Relaxed structures from a DFT study of randomly placed S atoms on C sites in WC (P-6m2); 2.9 per 100 lattice sites, or 6% of the C sites

They can include metastable forms, forms that only their symmetry keeps from distorting, and reference structures, such as a clean host or a free molecule. Many lattices were held, and may come from another functional. Learned potentials proposed many of the starting structures, and made any amorphous part.

A periodic cell (96 C, 6 S and 102 W atoms), relaxed in PBEsol with the lattice free:
204
Lattice="8.7503 0.001 -8.5412 5.834 10.1081 5.6934 7.2918 -7.5814 8.5417" pbc="T T T"
W 8.741 -0.015 -5.697
W 10.21 2.452 -5.646
C 11.669 -3.386 -4.301
C 7.278 -0.839 -4.284
C 10.194 -0.838 -4.298
C 8.744 1.657 -4.271
C 11.67 1.696 -4.271
C 10.232 4.209 -4.276
W 13.132 -2.601 -2.915
W 10.271 -2.491 -2.911
W 11.595 0.052 -2.909
W 7.288 2.443 -2.886
W 5.818 -0.006 -2.842
W 8.732 -0.015 -2.849
W 10.197 2.537 -2.835
W 13.129 2.527 -2.841
W 11.682 5.042 -2.832
W 13.134 7.499 -2.791
C 14.585 -3.397 -1.451
S 8.723 -3.386 -1.445
C 11.679 -3.373 -1.427
C 4.369 -0.846 -1.423
C 7.26 -0.842 -1.423
C 10.197 -0.807 -1.436
S 13.127 -0.807 -1.45
C 5.829 1.668 -1.419
C 8.733 1.666 -1.422
C 11.643 1.696 -1.42
C 14.603 1.7 -1.427
S 7.302 4.214 -1.42
C 10.224 4.222 -1.416
C 13.134 4.201 -1.419
C 11.668 6.723 -1.407
C 14.598 6.718 -1.413
C 13.125 9.254 -1.424
W 11.652 -5.129 -0.054
W 15.989 -2.479 -0.061
W 14.59 -5.068 -0.005
W 13.194 -2.571 -0.003
W 10.205 -2.43 0
W 2.931 -0.01 -0.004
W 5.814 0.001 0.003
W 8.728 0.002 0.006
W 14.652 0.06 0.05
W 4.374 2.534 0.003
W 10.195 2.54 0.01
W 13.123 2.525 0
W 16.051 2.535 -0.01
W 11.679 5.047 0.005
W 14.591 5.045 -0.009
W 10.212 7.584 0.009
W 13.127 7.572 0.001
W 16.041 7.574 -0.017
W 11.668 10.092 0.005
W 7.21 -2.486 0.05
W 0.067 0.022 0.051
W 11.6 0.054 0.055
W 7.285 2.453 0.061
W 8.824 5.098 0.064
C 13.117 -5.905 1.437
C 16.052 -5.903 1.434
C 5.811 -3.373 1.431
C 8.733 -3.351 1.423
C 14.602 -3.361 1.434
S 17.506 -3.365 1.421
C 1.475 -0.855 1.431
C 4.369 -0.847 1.425
C 7.271 -0.824 1.439
C 13.141 -0.827 1.427
C 16.054 -0.828 1.436
C 2.918 1.671 1.421
C 5.815 1.679 1.438
C 8.751 1.679 1.439
C 11.654 1.705 1.436
C 14.587 1.703 1.431
C 17.492 1.68 1.407
C 4.377 4.22 1.435
C 7.301 4.214 1.427
C 10.229 4.213 1.444
C 13.117 4.19 1.411
C 16.054 4.194 1.402
C 11.651 6.73 1.415
C 14.586 6.732 1.419
C 8.753 6.755 1.44
C 10.207 9.258 1.425
S 11.655 -3.395 1.47
C 10.176 -0.815 1.45
W 14.585 -5.055 2.849
W 4.369 -2.529 2.83
W 7.275 -2.524 2.847
W 2.925 -0.007 2.835
W 5.824 0.004 2.842
W 17.517 0.003 2.848
W 4.372 2.532 2.849
W 16.04 2.513 2.842
W 18.895 2.562 2.784
W 14.583 4.963 2.783
W 17.487 5.052 2.827
W 13.046 7.617 2.79
W 8.76 10.1 2.847
W 8.753 -5.05 2.851
W 11.66 -5.148 2.914
W 10.127 -2.477 2.911
W 13.186 -2.479 2.906
W 15.993 -2.48 2.904
W 8.738 0.018 2.858
W 11.663 0.01 2.859
W 14.587 0.025 2.855
W 7.293 2.535 2.856
W 10.207 2.535 2.859
W 13.116 2.521 2.853
W 5.856 5.045 2.859
W 2.988 5.083 2.905
W 8.756 5.058 2.861
W 11.673 5.054 2.852
W 7.292 7.583 2.853
W 10.197 7.58 2.851
C 10.2 -5.913 4.287
C 13.127 -5.925 4.274
C 5.84 -3.388 4.254
C 8.727 -3.366 4.281
C 11.646 -3.368 4.269
C 14.589 -3.374 4.297
C 4.375 -0.842 4.263
C 7.301 -0.837 4.258
C 10.201 -0.814 4.283
C 13.124 -0.803 4.277
C 16.056 -0.803 4.278
C 18.981 -0.846 4.285
C 5.836 1.71 4.257
C 8.753 1.698 4.272
C 11.664 1.69 4.271
C 14.58 1.68 4.276
C 17.492 1.688 4.267
S 20.421 1.681 4.267
C 4.4 4.199 4.287
C 7.302 4.213 4.273
C 10.216 4.218 4.273
C 13.131 4.19 4.274
C 16.023 4.174 4.258
C 18.951 4.198 4.256
C 5.838 6.718 4.274
C 8.745 6.741 4.273
C 11.647 6.749 4.272
C 7.308 9.272 4.269
W 5.905 0.053 5.63
W 5.838 -5.072 5.675
W 11.669 -5.052 5.703
W 8.754 -5.045 5.688
W 7.287 -2.52 5.68
W 10.197 -2.517 5.695
W 13.056 -2.481 5.657
W 16.123 -2.48 5.659
W 8.758 0.016 5.69
W 11.664 0.021 5.697
W 14.587 0.003 5.703
W 17.517 0.009 5.703
W 7.302 2.54 5.693
W 10.21 2.535 5.692
W 13.12 2.519 5.696
W 16.031 2.501 5.696
W 18.897 2.552 5.746
W 5.85 5.041 5.699
W 14.585 4.973 5.746
W 8.755 5.056 5.691
W 11.67 5.055 5.692
W 7.29 7.578 5.691
W 10.192 7.578 5.691
C 7.299 -5.909 7.103
C 10.227 -5.905 7.106
C 8.748 -3.362 7.111
C 11.67 -3.356 7.105
C 7.303 -0.808 7.1
C 10.213 -0.815 7.103
C 13.114 -0.831 7.118
C 16.067 -0.835 7.121
C 8.76 1.692 7.115
C 11.667 1.692 7.115
C 14.582 1.672 7.122
C 17.488 1.671 7.132
C 7.302 4.208 7.115
C 10.213 4.215 7.11
C 13.12 4.199 7.127
C 16.05 4.172 7.133
C 8.745 6.737 7.111
W 8.759 -5.123 8.484
W 10.268 -2.481 8.484
W 8.763 0.004 8.533
W 11.672 0.023 8.533
W 14.589 -0.006 8.541
W 10.211 2.531 8.526
W 13.128 2.523 8.531
W 16.038 2.507 8.547
W 8.751 5.052 8.521
W 11.667 5.05 8.529
W 13.074 -2.487 8.598
C 10.201 4.222 9.944
C 13.137 4.222 9.945
C 10.222 -0.845 9.953
C 13.143 -0.836 9.965
C 11.672 1.689 9.959
C 14.601 1.671 9.952
W 11.68 -0.069 11.336
W 13.197 2.56 11.327

A periodic cell (96 C, 6 S and 102 W atoms), relaxed in PBEsol with the lattice free:
204
Lattice="-5.8342 10.102 -2.8476 -5.8365 -0.0016 11.3895 10.214 7.5784 5.6937" pbc="T T T"
S -4.381 9.266 -1.425
W -2.901 5.038 0.005
W -1.456 7.575 0.009
W -2.847 10.147 0.045
W -1.449 12.633 -0.007
W -1.397 2.571 0.06
W -4.372 7.503 0.051
W -5.908 10.14 0.056
C -0.003 1.689 1.438
C -1.447 4.225 1.438
C 1.467 4.211 1.427
C -2.898 6.718 1.431
C 0.003 6.736 1.424
C -4.383 9.249 1.417
C -1.429 9.246 1.423
C -7.311 9.256 1.439
C 1.455 9.266 1.428
C -2.908 11.805 1.428
C 0.022 11.788 1.413
C 1.466 14.309 1.422
W 1.462 2.526 2.842
W 0.005 5.055 2.848
W 2.918 5.052 2.847
W -4.371 7.575 2.847
W -1.443 7.567 2.848
W 1.456 7.575 2.847
W -2.909 10.026 2.798
W 0.001 10.106 2.843
W 2.903 10.106 2.837
W 1.471 12.632 2.835
W 4.368 12.627 2.831
W -1.387 12.672 2.79
W 2.923 15.149 2.841
W -1.471 2.535 2.857
W -2.901 5.049 2.853
W 4.379 7.574 2.852
W -5.835 10.105 2.851
C -2.925 1.682 4.271
C -0.027 1.697 4.271
C -4.347 4.192 4.273
C -1.461 4.214 4.272
C 1.454 4.223 4.255
C 4.386 4.225 4.259
C -5.828 6.75 4.278
C -2.893 6.729 4.262
C 0.004 6.732 4.267
C 2.921 6.73 4.267
C 5.84 6.716 4.267
C -1.451 9.247 4.269
C -7.299 9.276 4.256
C -4.362 9.262 4.257
C 1.444 9.251 4.257
C 4.371 9.259 4.256
S 7.291 9.263 4.271
C -5.853 11.793 4.267
S -2.915 11.793 4.263
C 0 11.801 4.259
C 2.915 11.792 4.263
C 5.84 11.787 4.254
C -1.445 14.322 4.27
C 1.462 14.332 4.262
C 4.384 14.31 4.257
C 2.912 16.835 4.286
W 1.388 2.567 5.64
W -7.364 7.62 5.639
W -4.309 7.61 5.642
W 2.907 10.025 5.634
W 1.404 12.673 5.637
W 4.438 12.665 5.636
W -4.367 2.514 5.697
W -1.476 2.526 5.695
W -5.828 4.972 5.651
W 2.92 5.046 5.687
W -2.916 5.052 5.695
W -0.006 5.056 5.683
W 5.837 5.053 5.693
W -1.44 7.57 5.685
W 1.458 7.564 5.681
W 4.385 7.566 5.691
W -2.907 10.039 5.747
W -8.761 10.109 5.683
W -5.829 10.101 5.692
W 0.002 10.11 5.688
W 5.764 10.141 5.749
W -4.443 12.654 5.749
W 0 15.168 5.697
W 2.921 15.151 5.696
W 7.283 7.499 5.751
W -1.402 12.672 5.75
C -2.921 1.682 7.116
C -4.37 4.194 7.121
C -1.478 4.201 7.107
C 1.449 4.202 7.102
S -5.839 6.74 7.12
C -2.916 6.744 7.111
C 0.003 6.731 7.112
C 2.937 6.72 7.101
C 5.826 6.723 7.128
C 4.36 9.237 7.126
C -10.223 9.266 7.112
C -7.295 9.267 7.103
C -4.367 9.259 7.128
C -1.442 9.271 7.118
C 1.464 9.254 7.102
C 7.285 9.265 7.124
C -5.851 11.774 7.126
C -2.918 11.789 7.122
C 0.002 11.796 7.133
S 2.917 11.786 7.121
C 5.849 11.808 7.131
C -1.462 14.332 7.13
C 1.445 14.324 7.121
C 4.385 14.305 7.13
W -4.362 2.52 8.54
W -1.474 2.518 8.539
W -0.01 4.979 8.485
W 2.913 5.046 8.539
W -2.916 5.055 8.545
W -1.512 7.616 8.49
W 1.524 7.598 8.482
W 4.389 7.564 8.544
W -8.691 10.15 8.485
W -5.827 10.099 8.547
W 0.006 10.1 8.545
W 5.836 10.099 8.55
W -7.294 12.625 8.543
W -0.009 15.167 8.541
W 2.915 15.153 8.537
W -5.822 4.983 8.602
W -7.367 7.618 8.597
W -4.319 7.618 8.604
W 7.284 7.579 8.553
W 2.922 10.025 8.593
W -2.914 10.121 8.552
W -4.374 12.617 8.551
W -1.469 12.631 8.551
W 1.391 12.668 8.593
W 4.448 12.666 8.591
C -5.825 1.708 9.958
C -2.913 1.697 9.955
C -7.28 4.202 9.978
C -4.355 4.2 9.983
C -1.462 4.193 9.966
C 1.446 4.203 9.975
C -8.769 6.709 9.974
C -5.836 6.739 9.974
C -2.915 6.745 9.983
S 0 6.729 9.971
C 2.934 6.735 9.963
C 5.836 6.737 9.969
C 1.467 9.245 9.975
C 4.395 9.243 9.974
C -7.285 9.286 9.976
C -4.373 9.281 9.98
C -1.471 9.271 9.968
C -8.734 11.792 9.969
C -5.829 11.782 9.967
C -2.919 11.788 9.967
C -0.014 11.781 9.977
C 2.913 11.772 9.959
C -4.367 14.292 9.974
C -1.466 14.312 9.963
C 1.435 14.327 9.965
C -0.003 16.843 9.966
W -4.365 2.522 11.393
W -0.004 4.967 11.444
W 2.914 5.048 11.39
W -5.824 5.059 11.403
W -2.912 5.05 11.398
W -4.385 7.58 11.403
W -1.528 7.615 11.444
W 1.53 7.607 11.435
W 4.39 7.571 11.386
W 7.289 7.58 11.389
W -5.822 10.105 11.391
W -2.924 10.116 11.391
W -0.001 10.098 11.384
W 2.924 10.097 11.388
W -4.371 12.624 11.388
W -1.465 12.626 11.383
W 1.463 12.628 11.388
W -2.915 15.139 11.385
W -0.016 15.158 11.378
C -1.468 4.194 12.825
C -2.932 6.733 12.829
C -0.012 6.717 12.807
C 2.944 6.715 12.812
C -1.483 9.274 12.812
C 1.467 9.271 12.818
C 4.4 9.254 12.804
C -2.919 11.789 12.809
C -0.002 11.797 12.792
C 2.937 11.784 12.799
C -1.472 14.299 12.797
C 1.454 14.31 12.799
W -0.001 5.04 14.242
W 1.455 7.492 14.19
W 4.377 7.578 14.227
W -0.068 10.143 14.179
W 2.986 10.134 14.184
W 1.473 12.617 14.231
W -0.01 15.077 14.175
C 2.898 6.714 15.649
W 4.303 7.62 17.028

A periodic cell (96 C, 6 S and 102 W atoms), relaxed in PBEsol with the lattice free:
204
Lattice="-7.2914 7.5788 5.6925 -10.2071 -7.5777 -2.8466 1.459 -7.5792 11.3867" pbc="T T T"
C -10.193 -5.849 -1.441
W -10.137 -7.535 -0.056
W -11.599 -5.004 0.04
W -7.28 -2.527 -0.01
W -4.376 -2.535 -0.016
W -8.789 -4.994 0.051
W -5.763 -5.016 0.055
C -8.745 -8.422 1.442
C -10.169 -5.9 1.435
C -7.282 -5.886 1.434
C -5.82 -3.363 1.432
C -2.934 -3.39 1.41
C -14.592 -3.343 1.418
C -11.649 -3.343 1.431
C -8.725 -3.344 1.424
C -7.298 -0.855 1.4
C -4.382 -0.879 1.394
C -1.47 -0.854 1.42
C -10.196 -0.812 1.412
W -11.649 -5.132 2.808
W -1.477 -2.6 2.796
W -13.175 -2.477 2.793
W -10.13 -2.471 2.798
W -7.277 -2.532 2.849
W -4.373 -2.549 2.846
W -14.586 -0.065 2.783
W -5.845 -0.079 2.785
W -11.662 0.007 2.842
W -8.74 0.015 2.839
W -3.005 -0.047 2.839
W -7.367 2.567 2.783
W -4.386 2.623 2.831
W -8.755 -10.11 2.862
W -7.276 -7.572 2.869
W -10.125 -7.547 2.922
W -5.831 -5.057 2.861
W -2.935 -5.069 2.853
W -8.733 -5.037 2.865
C -10.206 -10.944 4.3
C -11.673 -8.424 4.284
C -8.728 -8.427 4.291
C -5.825 -8.415 4.279
C -13.094 -5.902 4.289
C -10.192 -5.895 4.293
C -7.287 -5.89 4.28
C -4.379 -5.902 4.276
S -11.648 -3.361 4.277
C -8.727 -3.352 4.275
C -5.828 -3.381 4.274
C -2.923 -3.397 4.278
C -0.031 -3.386 4.28
C -14.591 -3.319 4.277
C -16.03 -0.859 4.255
C -7.285 -0.859 4.267
C -4.407 -0.873 4.283
S -1.436 -0.85 4.291
C -13.137 -0.844 4.269
C -10.185 -0.824 4.27
S -14.571 1.69 4.26
C -11.654 1.693 4.264
C -8.766 1.698 4.265
S -5.863 1.671 4.286
C -2.936 1.692 4.259
C -10.213 4.208 4.259
C -7.322 4.213 4.264
W -8.744 -10.096 5.702
W -5.824 -10.096 5.695
W -10.2 -7.588 5.715
W -7.283 -7.576 5.704
W -4.372 -7.582 5.697
W -5.834 -5.059 5.699
W -2.936 -5.072 5.697
W -14.511 -5.003 5.662
W -8.741 -5.049 5.707
W -4.371 -2.553 5.699
W -16.062 -2.531 5.703
W -7.281 -2.543 5.698
W -5.847 -0.092 5.748
W -11.661 0.004 5.697
W -8.744 0.01 5.691
W -10.215 2.521 5.687
W -7.37 2.565 5.739
W -4.316 2.579 5.745
W -5.857 5.048 5.683
W -8.762 5.052 5.676
W -11.644 -5.126 5.765
W -1.472 -2.605 5.759
W -13.174 -2.481 5.76
W -10.13 -2.481 5.755
W -14.576 -0.063 5.754
W -2.991 0.025 5.753
C -8.743 -13.476 7.085
C -10.203 -10.921 7.1
C -7.288 -10.922 7.1
C -11.67 -8.422 7.126
C -8.744 -8.414 7.118
C -5.83 -8.422 7.117
C -13.116 -5.892 7.139
C -10.188 -5.907 7.136
C -7.293 -5.896 7.117
C -4.384 -5.904 7.118
C -1.48 -5.906 7.13
C -14.582 -3.359 7.14
C -11.652 -3.361 7.128
C -8.731 -3.376 7.133
C -5.832 -3.383 7.118
C -2.934 -3.392 7.136
C -7.315 -0.872 7.125
C -4.371 -0.883 7.136
C -13.11 -0.83 7.147
C -10.196 -0.819 7.13
C -11.655 1.673 7.128
C -8.784 1.673 7.119
C -5.837 1.685 7.125
C -7.304 4.227 7.109
W -10.138 -12.576 8.465
W -7.337 -12.579 8.476
W -11.666 -10.101 8.534
W -8.743 -10.079 8.536
W -5.825 -10.103 8.534
W -13.128 -7.581 8.548
W -10.204 -7.579 8.544
W -7.286 -7.576 8.537
W -4.377 -7.584 8.527
W -1.463 -7.581 8.526
W -8.744 -5.057 8.547
W -5.839 -5.059 8.533
W -2.927 -5.063 8.531
W -0.004 -5.055 8.536
W -7.294 -2.544 8.546
W -4.378 -2.548 8.545
W -5.839 -0.088 8.504
W -8.748 -0.001 8.55
W -7.362 2.551 8.498
W -14.512 -5.01 8.605
W -11.648 -5.049 8.557
W -13.11 -2.515 8.561
W -10.2 -2.524 8.554
W -1.465 -2.524 8.551
W -11.658 0.001 8.556
W -2.922 -0.012 8.564
C -2.928 -8.437 9.941
C -4.398 -5.903 9.944
C -10.186 -10.929 9.957
C -7.294 -10.929 9.957
C -4.354 -10.947 9.954
C -11.666 -8.417 9.957
C -8.744 -8.412 9.959
C -5.829 -8.424 9.957
C -13.103 -5.897 9.975
C -10.201 -5.896 9.962
C -7.294 -5.898 9.956
C -1.465 -5.895 9.952
C -11.656 -3.363 9.967
C -8.749 -3.374 9.962
C -5.841 -3.38 9.96
C -2.926 -3.357 9.951
C -14.576 -3.345 9.977
C -7.291 -0.866 9.967
C -4.385 -0.866 9.968
C -10.202 -0.84 9.966
C -8.767 1.686 9.969
S -5.83 1.681 9.973
W -1.462 -7.658 11.312
W -2.992 -5.014 11.316
W -11.657 -10.093 11.37
W -8.74 -10.078 11.377
W -13.123 -7.576 11.376
W -10.201 -7.571 11.373
W -7.286 -7.573 11.372
W -4.376 -7.579 11.365
W -8.75 -5.053 11.377
W -5.849 -5.054 11.368
W -14.574 -5.047 11.382
W -11.656 -5.049 11.38
W -10.202 -2.523 11.383
W -7.303 -2.537 11.381
W -4.383 -2.529 11.378
W -5.837 -0.084 11.441
W -8.749 -0.004 11.386
W -7.36 2.55 11.447
C -14.601 -8.43 12.793
C -11.655 -8.413 12.779
C -13.117 -5.891 12.797
C -10.19 -5.9 12.792
C -7.308 -5.895 12.789
C -4.395 -5.88 12.799
S -1.438 -5.882 12.758
C -11.655 -3.352 12.792
C -8.753 -3.372 12.8
C -5.852 -3.356 12.792
C -2.932 -3.343 12.791
C -7.307 -0.858 12.817
C -4.372 -0.859 12.821
C -10.205 -0.842 12.803
C -5.833 1.681 12.812
W -8.751 -5.052 14.223
W -11.592 -5.011 14.172
W -10.202 -2.521 14.219
W -7.304 -2.525 14.222
W -4.393 -2.524 14.223
W -5.837 -0.003 14.226
C -7.284 -0.855 15.638
W -5.837 0.004 17.064
